Relaxed structures: Fm-3m Pb(111) on R-3m RbSmO2(0001)

2 cells of Pb(111) on 2 of RbSmO2(0001), with [10-1] along [11-20]; the film is strained by +1.8% and +1.8% in the plane and −2.0% along its normal. The learned potential PET-MAD placed the film on the substrate, for up to three pairs of terminations. DFT then relaxed up to 6 Å on each side of the interface, with the rest of the substrate held and the rest of the film rigid, and the same atoms of each slab alone.

The interface (12 O, 10 Pb, 6 Rb and 6 Sm atoms), relaxed in r2SCAN+rVV10:
34
Lattice="-1.786 3.0935 0 -5.358 -3.0935 0 0 0 48" pbc="T T F"
Rb -3.702 -0.078 7.278
O -1.861 -1.074 9.088
O -5.316 -1.005 9.21
Sm -1.775 1.038 10.162
Sm -3.591 -2.072 10.297
O -0.042 -0.023 11.334
O -3.551 0.014 11.387
Rb -5.358 -1.031 13.42
Rb -1.786 -1.031 13.42
O -3.572 -2.062 15.493
O -1.786 1.031 15.493
Sm -3.572 0 16.671
Sm 0 0 16.671
O -5.358 -1.031 17.85
O -1.786 -1.031 17.85
Rb -3.572 -2.062 19.923
Rb -1.786 1.031 19.923
O -3.606 -0.023 21.942
O -7.094 0.026 22.019
Sm -3.564 2.064 23.082
Sm -5.37 -1.041 23.265
O -1.844 0.994 24.233
O -5.269 1.079 24.366
Rb -3.433 0.073 26.173
Pb -1.415 1.162 29.589
Pb -5.071 1.121 29.654
Pb -6.872 0.071 32.258
Pb -3.264 0.092 32.252
Pb -5.096 -0.972 35.063
Pb -3.31 2.122 35.063
Pb -5.095 1.1 37.94
Pb -1.523 1.1 37.94
Pb -6.886 0.066 40.636
Pb -3.314 0.066 40.636

The slab of R-3m RbSmO2(0001) alone (12 O, 6 Rb and 6 Sm atoms), relaxed in r2SCAN+rVV10:
24
Lattice="-1.786 3.0935 0 -5.358 -3.0935 0 0 0 32" pbc="T T F"
Rb -3.702 -0.078 6.609
O -1.861 -1.074 8.418
O -5.316 -1.005 8.54
Sm -1.775 1.038 9.492
Sm -3.591 -2.072 9.627
O -3.551 0.014 10.717
O -0.042 -0.023 10.664
Rb -5.358 -1.031 12.75
Rb -1.786 -1.031 12.75
O -3.572 -2.062 14.823
O -1.786 1.031 14.823
Sm -3.572 0 16.002
Sm 0 0 16.002
O -5.358 -1.031 17.18
O -1.786 -1.031 17.18
Rb -3.572 -2.062 19.253
Rb -1.786 1.031 19.253
O -3.613 -0.023 21.289
O -5.31 -3.065 21.364
Sm -1.778 -1.027 22.409
Sm -5.374 -1.041 22.594
O -1.848 0.995 23.587
O -3.483 -2.011 23.734
Rb -3.434 0.079 25.458

The strained slab of Fm-3m Pb(111) alone (10 Pb atoms), relaxed in r2SCAN+rVV10:
10
Lattice="-1.786 3.0935 0 -5.358 -3.0935 0 0 0 25.6" pbc="T T F"
Pb -5.019 1.118 7.321
Pb -1.441 1.119 7.322
Pb -6.816 0.078 9.963
Pb -3.24 0.076 9.961
Pb -5.027 -0.966 12.788
Pb -3.241 2.127 12.788
Pb -5.026 1.105 15.665
Pb -1.454 1.105 15.665
Pb -6.818 0.071 18.36
Pb -3.245 0.071 18.36
